Relaxed structures from a DFT study of an adlayer of SiCl on Ni(111)

They can include metastable forms and reference structures, such as a clean host or a free molecule. Learned potentials proposed many of the starting structures, and made any amorphous part.

A slab (ClNi64Si, net moment 38.2 μB), relaxed in rev-vdW-DF2 with the first 32 atoms held:
66
Lattice="9.8909 0 0 -4.9455 8.5658 0 0 0 25" pbc="T T F"
Ni 0 0 6
Ni 2.473 0 6
Ni 4.946 0 6
Ni 7.418 0 6
Ni -1.236 2.141 6
Ni 1.236 2.141 6
Ni 3.709 2.141 6
Ni 6.182 2.141 6
Ni -2.473 4.283 6
Ni 0 4.283 6
Ni 2.473 4.283 6
Ni 4.946 4.283 6
Ni -3.709 6.424 6
Ni -1.236 6.424 6
Ni 1.236 6.424 6
Ni 3.709 6.424 6
Ni 0 1.428 8.019
Ni 2.473 1.428 8.019
Ni 4.946 1.428 8.019
Ni 7.418 1.428 8.019
Ni -1.236 3.569 8.019
Ni 1.236 3.569 8.019
Ni 3.709 3.569 8.019
Ni 6.182 3.569 8.019
Ni -2.473 5.71 8.019
Ni 0 5.71 8.019
Ni 2.473 5.71 8.019
Ni 4.946 5.71 8.019
Ni -3.709 7.852 8.019
Ni -1.236 7.852 8.019
Ni 1.236 7.852 8.019
Ni 3.709 7.852 8.019
Ni 1.239 0.707 10.032
Ni 3.716 0.705 10.033
Ni 6.183 0.709 10.04
Ni 8.663 0.709 10.039
Ni 2.478 2.848 10.034
Ni 0.005 2.852 10.033
Ni 4.951 2.852 10.034
Ni 7.423 2.857 10.04
Ni -1.235 4.995 10.032
Ni 1.239 4.995 10.033
Ni 3.718 4.996 10.034
Ni 6.192 4.995 10.033
Ni -2.468 7.135 10.02
Ni 0.003 7.138 10.032
Ni 2.478 7.135 10.033
Ni 4.953 7.14 10.032
Ni -0.001 0 12.045
Ni 4.958 0 12.047
Ni -1.232 2.138 12.034
Ni 1.237 2.149 12.033
Ni 3.721 2.148 12.033
Ni 6.188 2.138 12.034
Ni -2.466 4.272 12.047
Ni 0.014 4.27 12.033
Ni 2.479 4.279 12.031
Ni 4.945 4.269 12.033
Ni 1.255 6.419 12.033
Ni 3.703 6.42 12.033
Ni 2.478 8.564 12.034
Ni 2.479 0.058 12.054
Ni -1.177 6.39 12.054
Ni 6.134 6.39 12.053
Si -2.468 7.135 13.648
Cl -2.471 7.136 15.698

A slab (ClNi64Si, net moment 38.4 μB), relaxed in rev-vdW-DF2 with the first 32 atoms held:
66
Lattice="9.8909 0 0 -4.9455 8.5658 0 0 0 25" pbc="T T F"
Ni 0 0 6
Ni 2.473 0 6
Ni 4.946 0 6
Ni 7.418 0 6
Ni -1.236 2.141 6
Ni 1.236 2.141 6
Ni 3.709 2.141 6
Ni 6.182 2.141 6
Ni -2.473 4.283 6
Ni 0 4.283 6
Ni 2.473 4.283 6
Ni 4.946 4.283 6
Ni -3.709 6.424 6
Ni -1.236 6.424 6
Ni 1.236 6.424 6
Ni 3.709 6.424 6
Ni 0 1.428 8.019
Ni 2.473 1.428 8.019
Ni 4.946 1.428 8.019
Ni 7.418 1.428 8.019
Ni -1.236 3.569 8.019
Ni 1.236 3.569 8.019
Ni 3.709 3.569 8.019
Ni 6.182 3.569 8.019
Ni -2.473 5.71 8.019
Ni 0 5.71 8.019
Ni 2.473 5.71 8.019
Ni 4.946 5.71 8.019
Ni -3.709 7.852 8.019
Ni -1.236 7.852 8.019
Ni 1.236 7.852 8.019
Ni 3.709 7.852 8.019
Ni 1.237 0.71 10.037
Ni 3.719 0.711 10.038
Ni 6.188 0.712 10.029
Ni 8.659 0.711 10.03
Ni 0.006 2.852 10.026
Ni 2.478 2.851 10.032
Ni 4.95 2.853 10.027
Ni 7.423 2.85 10.029
Ni -1.233 4.989 10.038
Ni 1.24 4.995 10.033
Ni 3.715 4.994 10.032
Ni 6.19 4.989 10.038
Ni -2.467 7.135 10.033
Ni 0.008 7.139 10.038
Ni 2.478 7.134 10.026
Ni 4.949 7.139 10.037
Ni 1.25 2.141 12.03
Ni 3.707 2.143 12.03
Ni -2.466 4.288 12.049
Ni 0.013 4.284 12.031
Ni 2.478 4.28 12.032
Ni 4.944 4.284 12.03
Ni -3.701 6.421 12.032
Ni -1.23 6.421 12.032
Ni 1.242 6.413 12.031
Ni 3.717 6.412 12.03
Ni -2.466 8.56 12.032
Ni -0.001 8.558 12.049
Ni -1.188 2.162 12.062
Ni 6.148 2.161 12.064
Ni 2.479 8.513 12.063
Ni -4.932 8.558 12.05
Si 7.43 1.422 13.671
Cl 7.439 1.419 15.72

A slab (Cl3Ni64Si3, net moment 35.4 μB), relaxed in rev-vdW-DF2 with the first 32 atoms held:
70
Lattice="9.8909 0 0 -4.9455 8.5658 0 0 0 25" pbc="T T F"
Ni 0 0 6
Ni 2.473 0 6
Ni 4.946 0 6
Ni 7.418 0 6
Ni -1.236 2.141 6
Ni 1.236 2.141 6
Ni 3.709 2.141 6
Ni 6.182 2.141 6
Ni -2.473 4.283 6
Ni 0 4.283 6
Ni 2.473 4.283 6
Ni 4.946 4.283 6
Ni -3.709 6.424 6
Ni -1.236 6.424 6
Ni 1.236 6.424 6
Ni 3.709 6.424 6
Ni 0 1.428 8.019
Ni 2.473 1.428 8.019
Ni 4.946 1.428 8.019
Ni 7.418 1.428 8.019
Ni -1.236 3.569 8.019
Ni 1.236 3.569 8.019
Ni 3.709 3.569 8.019
Ni 6.182 3.569 8.019
Ni -2.473 5.71 8.019
Ni 0 5.71 8.019
Ni 2.473 5.71 8.019
Ni 4.946 5.71 8.019
Ni -3.709 7.852 8.019
Ni -1.236 7.852 8.019
Ni 1.236 7.852 8.019
Ni 3.709 7.852 8.019
Ni 1.255 0.732 10.044
Ni 3.723 0.713 10.03
Ni 8.662 0.696 10.037
Ni 4.952 2.844 10.03
Ni 7.407 2.85 10.005
Ni 0.017 2.85 10.042
Ni -1.226 4.99 10.033
Ni 1.249 4.984 10.042
Ni 3.702 4.971 10.043
Ni 6.174 4.989 10.034
Ni -2.47 7.148 10.034
Ni 2.492 7.14 10.037
Ni 4.959 7.13 9.988
Ni 0 7.151 10.005
Ni 6.221 0.691 10.077
Ni 2.464 2.86 10.071
Ni 3.763 2.11 12.036
Ni 6.197 2.118 12.044
Ni 8.6 2.223 11.984
Ni -0.023 4.296 12.043
Ni 7.413 4.287 12.028
Ni -3.649 6.389 12.032
Ni -1.242 6.426 12.028
Ni 1.14 6.43 11.985
Ni 3.855 6.379 12
Ni -4.833 8.461 11.999
Ni 0.028 8.565 12.044
Ni 4.983 4.243 12.054
Ni -2.419 8.553 12.054
Ni 1.14 2.091 12.241
Ni 2.468 4.391 12.239
Ni 2.571 8.511 12.332
Si 9.208 1.034 13.644
Si 2.472 6.513 13.644
Si 2.6 2.783 13.719
Cl -0.621 1.1 15.693
Cl 2.448 6.418 15.692
Cl 2.807 2.666 15.753

A slab (Cl3Ni64Si3, net moment 36.1 μB), relaxed in rev-vdW-DF2 with the first 32 atoms held:
70
Lattice="9.8909 0 0 -4.9455 8.5658 0 0 0 25" pbc="T T F"
Ni 0 0 6
Ni 2.473 0 6
Ni 4.946 0 6
Ni 7.418 0 6
Ni -1.236 2.141 6
Ni 1.236 2.141 6
Ni 3.709 2.141 6
Ni 6.182 2.141 6
Ni -2.473 4.283 6
Ni 0 4.283 6
Ni 2.473 4.283 6
Ni 4.946 4.283 6
Ni -3.709 6.424 6
Ni -1.236 6.424 6
Ni 1.236 6.424 6
Ni 3.709 6.424 6
Ni 0 1.428 8.019
Ni 2.473 1.428 8.019
Ni 4.946 1.428 8.019
Ni 7.418 1.428 8.019
Ni -1.236 3.569 8.019
Ni 1.236 3.569 8.019
Ni 3.709 3.569 8.019
Ni 6.182 3.569 8.019
Ni -2.473 5.71 8.019
Ni 0 5.71 8.019
Ni 2.473 5.71 8.019
Ni 4.946 5.71 8.019
Ni -3.709 7.852 8.019
Ni -1.236 7.852 8.019
Ni 1.236 7.852 8.019
Ni 3.709 7.852 8.019
Ni 1.257 0.7 10.038
Ni 3.708 0.706 10.028
Ni 6.197 0.704 10.024
Ni 8.663 0.701 10.038
Ni 0.007 2.863 10.021
Ni 2.477 2.859 10.03
Ni 4.954 2.859 10.023
Ni 7.426 2.851 10.027
Ni -1.22 4.987 10.021
Ni 3.7 4.979 10.048
Ni 6.184 4.998 10.038
Ni 0.012 7.127 10.031
Ni 2.461 7.124 10.047
Ni 4.953 7.134 10.012
Ni -2.468 7.152 10.038
Ni 1.248 4.996 10.091
Ni 4.982 0.066 12.021
Ni 1.149 2.086 12.013
Ni 3.8 2.119 12.019
Ni 6.219 2.145 12.03
Ni 8.642 2.124 12.033
Ni -0.045 4.243 12.048
Ni 7.41 4.258 12.032
Ni -1.317 6.358 12.011
Ni 3.77 6.441 12.021
Ni 6.178 6.427 12.032
Ni 4.957 8.539 12.033
Ni 2.505 0.006 12.149
Ni 7.444 0.006 12.053
Ni 4.98 4.278 12.052
Ni 2.474 4.221 12.233
Ni 1.197 6.43 12.23
Si 2.46 2.478 13.666
Si 2.658 5.804 13.741
Si -0.317 7.286 13.667
Cl 2.444 2.247 15.704
Cl -0.524 7.38 15.706
Cl 2.931 5.95 15.767

A slab (Cl3Ni64Si3, net moment 36 μB), relaxed in rev-vdW-DF2 with the first 32 atoms held:
70
Lattice="9.8909 0 0 -4.9455 8.5658 0 0 0 25" pbc="T T F"
Ni 0 0 6
Ni 2.473 0 6
Ni 4.946 0 6
Ni 7.418 0 6
Ni -1.236 2.141 6
Ni 1.236 2.141 6
Ni 3.709 2.141 6
Ni 6.182 2.141 6
Ni -2.473 4.283 6
Ni 0 4.283 6
Ni 2.473 4.283 6
Ni 4.946 4.283 6
Ni -3.709 6.424 6
Ni -1.236 6.424 6
Ni 1.236 6.424 6
Ni 3.709 6.424 6
Ni 0 1.428 8.019
Ni 2.473 1.428 8.019
Ni 4.946 1.428 8.019
Ni 7.418 1.428 8.019
Ni -1.236 3.569 8.019
Ni 1.236 3.569 8.019
Ni 3.709 3.569 8.019
Ni 6.182 3.569 8.019
Ni -2.473 5.71 8.019
Ni 0 5.71 8.019
Ni 2.473 5.71 8.019
Ni 4.946 5.71 8.019
Ni -3.709 7.852 8.019
Ni -1.236 7.852 8.019
Ni 1.236 7.852 8.019
Ni 3.709 7.852 8.019
Ni 1.238 0.706 10.034
Ni 3.729 0.707 10.032
Ni 6.202 0.69 10.041
Ni 8.656 0.702 10.043
Ni 4.946 2.847 9.987
Ni 0.015 2.867 10.004
Ni 2.483 2.866 10.033
Ni 7.413 2.857 10.038
Ni 1.239 4.998 10.033
Ni 3.705 5.016 10.044
Ni 6.187 4.98 10.039
Ni -2.447 7.133 10.003
Ni 0.009 7.128 10.032
Ni 4.943 7.132 10.044
Ni -1.262 4.973 10.076
Ni 2.497 7.145 10.074
Ni 0.045 0.014 12.045
Ni 2.5 0.003 12.028
Ni 1.262 2.142 12.028
Ni 3.669 2.106 12.03
Ni 6.059 2.097 11.996
Ni -1.118 2.151 11.986
Ni 4.859 4.172 11.996
Ni -0.004 4.282 12.043
Ni -1.225 6.401 12.043
Ni 1.208 6.397 12.043
Ni -3.624 6.505 11.984
Ni -0.016 8.527 12.049
Ni 2.44 4.269 12.052
Ni 7.445 0.115 12.231
Ni 3.833 6.37 12.243
Ni 7.339 4.237 12.33
Si 7.436 2.249 13.643
Si 5.596 5.345 13.642
Si 2.387 7.084 13.719
Cl 7.472 2.164 15.692
Cl 5.568 5.398 15.693
Cl 2.159 6.982 15.752

A slab (Cl3Ni64Si3, net moment 35.4 μB), relaxed in rev-vdW-DF2 with the first 32 atoms held:
70
Lattice="9.8909 0 0 -4.9455 8.5658 0 0 0 25" pbc="T T F"
Ni 0 0 6
Ni 2.473 0 6
Ni 4.946 0 6
Ni 7.418 0 6
Ni -1.236 2.141 6
Ni 1.236 2.141 6
Ni 3.709 2.141 6
Ni 6.182 2.141 6
Ni -2.473 4.283 6
Ni 0 4.283 6
Ni 2.473 4.283 6
Ni 4.946 4.283 6
Ni -3.709 6.424 6
Ni -1.236 6.424 6
Ni 1.236 6.424 6
Ni 3.709 6.424 6
Ni 0 1.428 8.019
Ni 2.473 1.428 8.019
Ni 4.946 1.428 8.019
Ni 7.418 1.428 8.019
Ni -1.236 3.569 8.019
Ni 1.236 3.569 8.019
Ni 3.709 3.569 8.019
Ni 6.182 3.569 8.019
Ni -2.473 5.71 8.019
Ni 0 5.71 8.019
Ni 2.473 5.71 8.019
Ni 4.946 5.71 8.019
Ni -3.709 7.852 8.019
Ni -1.236 7.852 8.019
Ni 1.236 7.852 8.019
Ni 3.709 7.852 8.019
Ni 1.251 0.711 10.032
Ni 3.713 0.702 10.027
Ni 6.194 0.71 10.034
Ni 8.658 0.713 10.035
Ni 0.007 2.849 10.041
Ni 2.477 2.848 10.034
Ni 4.957 2.849 10.04
Ni 7.426 2.846 10.034
Ni -1.232 4.999 10.027
Ni 1.244 4.996 10.035
Ni 3.722 4.991 10.034
Ni 6.185 4.998 10.031
Ni -2.465 7.133 10.047
Ni 0.007 7.126 10.031
Ni 2.479 7.137 10.042
Ni 4.961 7.134 10.027
Ni 0.003 0.07 12.039
Ni 1.252 2.15 12.048
Ni 7.37 4.23 12.04
Ni 2.486 4.274 12.039
Ni 4.946 4.269 12.047
Ni 1.263 6.409 12.049
Ni 0.081 8.53 12.04
Ni -1.233 2.146 12.057
Ni 6.191 2.121 12.055
Ni 3.717 2.185 12.066
Ni 0.058 4.255 12.068
Ni -3.658 6.375 12.091
Ni 3.681 6.388 12.066
Ni -1.205 6.472 12.09
Ni -2.518 8.543 12.092
Ni 2.499 8.561 12.056
Si 3.777 0.689 13.654
Si -1.272 4.95 13.656
Si 4.942 7.196 13.655
Cl 3.776 0.615 15.703
Cl -1.347 4.998 15.704
Cl 5.017 7.233 15.704

A slab (Cl4Ni64Si4, net moment 34.8 μB), relaxed in rev-vdW-DF2 with the first 32 atoms held:
72
Lattice="9.8909 0 0 -4.9455 8.5658 0 0 0 25" pbc="T T F"
Ni 0 0 6
Ni 2.473 0 6
Ni 4.946 0 6
Ni 7.418 0 6
Ni -1.236 2.141 6
Ni 1.236 2.141 6
Ni 3.709 2.141 6
Ni 6.182 2.141 6
Ni -2.473 4.283 6
Ni 0 4.283 6
Ni 2.473 4.283 6
Ni 4.946 4.283 6
Ni -3.709 6.424 6
Ni -1.236 6.424 6
Ni 1.236 6.424 6
Ni 3.709 6.424 6
Ni 0 1.428 8.019
Ni 2.473 1.428 8.019
Ni 4.946 1.428 8.019
Ni 7.418 1.428 8.019
Ni -1.236 3.569 8.019
Ni 1.236 3.569 8.019
Ni 3.709 3.569 8.019
Ni 6.182 3.569 8.019
Ni -2.473 5.71 8.019
Ni 0 5.71 8.019
Ni 2.473 5.71 8.019
Ni 4.946 5.71 8.019
Ni -3.709 7.852 8.019
Ni -1.236 7.852 8.019
Ni 1.236 7.852 8.019
Ni 3.709 7.852 8.019
Ni 1.245 0.712 9.985
Ni 3.735 0.705 10.043
Ni 8.644 0.704 10.045
Ni -0.006 2.844 10.03
Ni 2.49 2.845 10.028
Ni 4.966 2.837 10.043
Ni 7.411 2.837 10.045
Ni -1.228 4.992 9.984
Ni 1.243 5.008 10.03
Ni 3.715 4.99 9.985
Ni 6.189 5.013 10.043
Ni -2.483 7.124 10.043
Ni 4.968 7.125 10.045
Ni 0.012 7.153 10.045
Ni 2.476 7.152 10.045
Ni 6.19 0.709 10.122
Ni 0.069 0.079 11.992
Ni 2.438 0.078 11.993
Ni 3.697 2.148 12.045
Ni 1.249 2.167 12.024
Ni -2.361 4.276 11.995
Ni 0.04 4.26 12.025
Ni 2.457 4.259 12.024
Ni 4.86 4.274 11.993
Ni -1.174 6.331 11.995
Ni 3.675 6.325 11.991
Ni -1.202 2.147 12.051
Ni 1.248 6.392 12.051
Ni 6.192 2.246 12.243
Ni -0.086 8.504 12.243
Ni 2.592 8.497 12.24
Ni -3.699 6.417 12.507
Si 6.193 4.279 13.67
Si -1.852 7.483 13.67
Si 4.32 7.498 13.666
Si 6.21 0.697 13.774
Cl 6.2 4.239 15.719
Cl -1.812 7.5 15.719
Cl 4.309 7.502 15.716
Cl 6.199 0.704 15.819

A slab (Cl4Ni64Si4, net moment 34.5 μB), relaxed in rev-vdW-DF2 with the first 32 atoms held:
72
Lattice="9.8909 0 0 -4.9455 8.5658 0 0 0 25" pbc="T T F"
Ni 0 0 6
Ni 2.473 0 6
Ni 4.946 0 6
Ni 7.418 0 6
Ni -1.236 2.141 6
Ni 1.236 2.141 6
Ni 3.709 2.141 6
Ni 6.182 2.141 6
Ni -2.473 4.283 6
Ni 0 4.283 6
Ni 2.473 4.283 6
Ni 4.946 4.283 6
Ni -3.709 6.424 6
Ni -1.236 6.424 6
Ni 1.236 6.424 6
Ni 3.709 6.424 6
Ni 0 1.428 8.019
Ni 2.473 1.428 8.019
Ni 4.946 1.428 8.019
Ni 7.418 1.428 8.019
Ni -1.236 3.569 8.019
Ni 1.236 3.569 8.019
Ni 3.709 3.569 8.019
Ni 6.182 3.569 8.019
Ni -2.473 5.71 8.019
Ni 0 5.71 8.019
Ni 2.473 5.71 8.019
Ni 4.946 5.71 8.019
Ni -3.709 7.852 8.019
Ni -1.236 7.852 8.019
Ni 1.236 7.852 8.019
Ni 3.709 7.852 8.019
Ni 3.711 0.701 10.026
Ni 6.183 0.715 10.025
Ni 0.003 2.833 10.042
Ni 2.463 2.847 10.018
Ni 4.97 2.848 10.036
Ni -1.24 4.989 10.032
Ni 1.258 5.004 9.992
Ni 3.723 5.006 10.028
Ni 6.177 5.002 9.987
Ni -0.013 7.105 10.038
Ni 2.485 7.141 10.023
Ni 4.952 7.163 10.044
Ni 1.251 0.702 10.089
Ni 8.674 0.725 10.059
Ni 7.421 2.828 10.053
Ni -2.45 7.138 10.071
Ni 3.707 2.232 12.005
Ni 0.153 4.288 11.978
Ni 2.514 4.304 12.027
Ni 4.924 4.293 12.031
Ni 7.273 4.257 11.991
Ni 1.28 6.397 12.026
Ni 6.167 6.364 12.013
Ni 0.07 8.458 12.013
Ni 2.439 8.528 12.015
Ni 6.139 2.086 12.141
Ni 1.282 2.171 12.053
Ni 3.712 6.42 12.054
Ni 0.003 0.036 12.223
Ni 2.556 0.007 12.216
Ni -1.227 2.308 12.218
Ni -1.226 6.321 12.204
Si -1.217 4.336 13.612
Si 8.42 0.764 13.716
Si 4.062 0.902 13.652
Si -3.652 7.646 13.734
Cl 8.124 0.7 15.743
Cl 4.241 1.039 15.691
Cl -1.175 4.41 15.663
Cl -3.631 7.341 15.759

A slab (Cl4Ni64Si4, net moment 34.5 μB), relaxed in rev-vdW-DF2 with the first 32 atoms held:
72
Lattice="9.8909 0 0 -4.9455 8.5658 0 0 0 25" pbc="T T F"
Ni 0 0 6
Ni 2.473 0 6
Ni 4.946 0 6
Ni 7.418 0 6
Ni -1.236 2.141 6
Ni 1.236 2.141 6
Ni 3.709 2.141 6
Ni 6.182 2.141 6
Ni -2.473 4.283 6
Ni 0 4.283 6
Ni 2.473 4.283 6
Ni 4.946 4.283 6
Ni -3.709 6.424 6
Ni -1.236 6.424 6
Ni 1.236 6.424 6
Ni 3.709 6.424 6
Ni 0 1.428 8.019
Ni 2.473 1.428 8.019
Ni 4.946 1.428 8.019
Ni 7.418 1.428 8.019
Ni -1.236 3.569 8.019
Ni 1.236 3.569 8.019
Ni 3.709 3.569 8.019
Ni 6.182 3.569 8.019
Ni -2.473 5.71 8.019
Ni 0 5.71 8.019
Ni 2.473 5.71 8.019
Ni 4.946 5.71 8.019
Ni -3.709 7.852 8.019
Ni -1.236 7.852 8.019
Ni 1.236 7.852 8.019
Ni 3.709 7.852 8.019
Ni 6.195 0.717 10.026
Ni 8.667 0.703 10.027
Ni 0.023 2.849 10.014
Ni 2.485 2.833 10.04
Ni 7.404 2.848 10.039
Ni -1.235 5.005 10.029
Ni 1.231 5.004 9.994
Ni 3.729 4.989 10.031
Ni 6.202 5.004 9.988
Ni 0.004 7.139 10.022
Ni 2.501 7.106 10.037
Ni -2.463 7.163 10.046
Ni 1.235 0.702 10.089
Ni 3.704 0.725 10.057
Ni 4.958 2.827 10.055
Ni 4.938 7.139 10.071
Ni -1.205 2.239 11.997
Ni 1.219 2.173 12.049
Ni -2.426 4.295 12.034
Ni -0.013 4.308 12.026
Ni 2.35 4.286 11.979
Ni 5.118 4.257 11.99
Ni -3.665 6.37 12.019
Ni 1.223 6.395 12.025
Ni 0.06 8.523 12.008
Ni 2.429 8.455 12.008
Ni -1.213 6.42 12.055
Ni 2.501 0.041 12.228
Ni 9.83 0.017 12.219
Ni 6.253 2.082 12.164
Ni 3.726 2.309 12.215
Ni 3.729 6.326 12.205
Si 8.296 0.926 13.645
Si 3.721 4.361 13.611
Si 3.996 0.771 13.713
Si -3.745 7.66 13.736
Cl 4.271 0.715 15.743
Cl 8.13 1.058 15.685
Cl 3.686 4.424 15.662
Cl -3.762 7.362 15.762

A slab (Cl5Ni64Si5, net moment 32.9 μB), relaxed in rev-vdW-DF2 with the first 32 atoms held:
74
Lattice="9.8909 0 0 -4.9455 8.5658 0 0 0 25" pbc="T T F"
Ni 0 0 6
Ni 2.473 0 6
Ni 4.946 0 6
Ni 7.418 0 6
Ni -1.236 2.141 6
Ni 1.236 2.141 6
Ni 3.709 2.141 6
Ni 6.182 2.141 6
Ni -2.473 4.283 6
Ni 0 4.283 6
Ni 2.473 4.283 6
Ni 4.946 4.283 6
Ni -3.709 6.424 6
Ni -1.236 6.424 6
Ni 1.236 6.424 6
Ni 3.709 6.424 6
Ni 0 1.428 8.019
Ni 2.473 1.428 8.019
Ni 4.946 1.428 8.019
Ni 7.418 1.428 8.019
Ni -1.236 3.569 8.019
Ni 1.236 3.569 8.019
Ni 3.709 3.569 8.019
Ni 6.182 3.569 8.019
Ni -2.473 5.71 8.019
Ni 0 5.71 8.019
Ni 2.473 5.71 8.019
Ni 4.946 5.71 8.019
Ni -3.709 7.852 8.019
Ni -1.236 7.852 8.019
Ni 1.236 7.852 8.019
Ni 3.709 7.852 8.019
Ni 1.245 0.719 9.988
Ni 3.737 0.706 10.04
Ni 8.644 0.705 10.042
Ni 0 2.844 10.027
Ni 2.486 2.845 10.026
Ni 4.965 2.838 10.043
Ni 7.413 2.838 10.043
Ni -1.225 4.997 9.992
Ni 1.244 5.01 10.02
Ni 3.713 4.995 9.992
Ni 6.19 5.014 10.037
Ni -2.48 7.122 10.049
Ni 6.19 0.703 10.124
Ni 0.009 7.146 10.054
Ni 2.478 7.145 10.054
Ni 4.965 7.123 10.053
Ni 0.07 0.092 11.988
Ni 2.438 0.088 11.987
Ni -1.212 2.142 12.05
Ni 3.712 2.141 12.045
Ni 1.251 2.17 12.047
Ni -0.018 4.237 12.035
Ni 2.515 4.236 12.036
Ni -2.387 4.274 11.995
Ni 4.887 4.272 11.992
Ni -1.19 6.339 12.023
Ni 3.689 6.333 12.019
Ni 1.25 6.455 12.107
Ni 6.193 2.238 12.244
Ni -0.097 8.516 12.242
Ni 2.601 8.514 12.24
Ni -3.7 6.435 12.528
Si 6.192 4.337 13.687
Si 1.248 4.908 13.66
Si -1.885 7.513 13.683
Si 4.348 7.53 13.676
Si 6.203 0.686 13.774
Cl 6.198 4.252 15.736
Cl 1.245 4.92 15.711
Cl -1.821 7.543 15.733
Cl 4.31 7.542 15.727
Cl 6.192 0.693 15.82

A slab (Cl5Ni64Si5, net moment 33.5 μB), relaxed in rev-vdW-DF2 with the first 32 atoms held:
74
Lattice="9.8909 0 0 -4.9455 8.5658 0 0 0 25" pbc="T T F"
Ni 0 0 6
Ni 2.473 0 6
Ni 4.946 0 6
Ni 7.418 0 6
Ni -1.236 2.141 6
Ni 1.236 2.141 6
Ni 3.709 2.141 6
Ni 6.182 2.141 6
Ni -2.473 4.283 6
Ni 0 4.283 6
Ni 2.473 4.283 6
Ni 4.946 4.283 6
Ni -3.709 6.424 6
Ni -1.236 6.424 6
Ni 1.236 6.424 6
Ni 3.709 6.424 6
Ni 0 1.428 8.019
Ni 2.473 1.428 8.019
Ni 4.946 1.428 8.019
Ni 7.418 1.428 8.019
Ni -1.236 3.569 8.019
Ni 1.236 3.569 8.019
Ni 3.709 3.569 8.019
Ni 6.182 3.569 8.019
Ni -2.473 5.71 8.019
Ni 0 5.71 8.019
Ni 2.473 5.71 8.019
Ni 4.946 5.71 8.019
Ni -3.709 7.852 8.019
Ni -1.236 7.852 8.019
Ni 1.236 7.852 8.019
Ni 3.709 7.852 8.019
Ni 1.262 0.718 10.044
Ni 6.182 0.705 10.018
Ni 8.663 0.722 10.017
Ni 4.933 2.84 10.008
Ni 7.444 2.851 10.027
Ni -1.231 4.99 9.986
Ni 3.709 4.986 10.019
Ni 6.198 5.009 10.026
Ni 2.463 7.122 10.025
Ni 4.964 7.127 10.018
Ni 3.719 0.709 10.089
Ni 0.014 2.832 10.053
Ni 2.479 2.853 10.089
Ni 1.255 4.995 10.055
Ni -2.476 7.148 10.051
Ni 0.016 7.144 10.056
Ni 6.207 2.219 11.996
Ni 5.037 4.247 11.999
Ni -2.445 4.285 12.023
Ni -0.059 4.292 12
Ni -1.24 6.342 12.001
Ni 3.72 6.473 12.02
Ni 2.542 8.521 12.014
Ni 4.915 8.532 11.99
Ni 8.637 2.119 12.128
Ni 3.767 2.157 12.062
Ni 1.239 6.409 12.102
Ni 6.172 6.401 12.124
Ni 5.03 0.026 12.218
Ni 1.25 2.155 12.201
Ni 2.54 4.309 12.217
Ni -2.427 8.54 12.199
Si 1.063 0.579 13.723
Si 6.509 0.917 13.668
Si 1.071 3.746 13.73
Si 4.04 5.132 13.674
Si -1.13 7.596 13.729
Cl 0.711 0.376 15.734
Cl 6.72 1.095 15.702
Cl 4.299 5.226 15.708
Cl 0.828 3.959 15.755
Cl -1.058 7.28 15.754

A slab (Cl5Ni64Si5, net moment 32.9 μB), relaxed in rev-vdW-DF2 with the first 32 atoms held:
74
Lattice="9.8909 0 0 -4.9455 8.5658 0 0 0 25" pbc="T T F"
Ni 0 0 6
Ni 2.473 0 6
Ni 4.946 0 6
Ni 7.418 0 6
Ni -1.236 2.141 6
Ni 1.236 2.141 6
Ni 3.709 2.141 6
Ni 6.182 2.141 6
Ni -2.473 4.283 6
Ni 0 4.283 6
Ni 2.473 4.283 6
Ni 4.946 4.283 6
Ni -3.709 6.424 6
Ni -1.236 6.424 6
Ni 1.236 6.424 6
Ni 3.709 6.424 6
Ni 0 1.428 8.019
Ni 2.473 1.428 8.019
Ni 4.946 1.428 8.019
Ni 7.418 1.428 8.019
Ni -1.236 3.569 8.019
Ni 1.236 3.569 8.019
Ni 3.709 3.569 8.019
Ni 6.182 3.569 8.019
Ni -2.473 5.71 8.019
Ni 0 5.71 8.019
Ni 2.473 5.71 8.019
Ni 4.946 5.71 8.019
Ni -3.709 7.852 8.019
Ni -1.236 7.852 8.019
Ni 1.236 7.852 8.019
Ni 3.709 7.852 8.019
Ni 1.239 0.711 9.992
Ni 3.734 0.706 10.042
Ni -0.008 2.842 10.02
Ni 2.488 2.849 10.026
Ni 4.966 2.835 10.04
Ni -1.23 4.987 9.992
Ni 1.246 5.002 10.027
Ni 3.709 4.986 9.987
Ni 6.192 5.011 10.049
Ni -2.483 7.123 10.037
Ni 0.013 7.151 10.043
Ni 2.475 7.152 10.041
Ni 6.195 0.712 10.123
Ni 8.652 0.706 10.054
Ni 7.416 2.843 10.054
Ni 4.968 7.129 10.053
Ni 0.07 0.062 12.02
Ni 2.454 0.056 11.992
Ni 1.298 2.128 12.035
Ni 3.711 2.139 12.045
Ni -2.376 4.286 12.022
Ni 0.031 4.321 12.035
Ni 2.455 4.255 12.047
Ni 4.851 4.268 11.987
Ni 3.663 6.316 11.986
Ni -1.185 6.356 11.996
Ni 1.248 6.403 12.05
Ni 8.635 2.114 12.106
Ni 6.177 2.251 12.243
Ni -0.076 8.508 12.24
Ni 2.582 8.48 12.24
Ni 6.174 6.409 12.527
Si 0.083 2.888 13.659
Si 6.151 4.294 13.682
Si -1.91 7.452 13.688
Si 4.303 7.459 13.675
Si 6.216 0.708 13.772
Cl 0.07 2.882 15.711
Cl 6.157 4.229 15.732
Cl -1.825 7.503 15.736
Cl 4.272 7.479 15.727
Cl 6.204 0.713 15.819
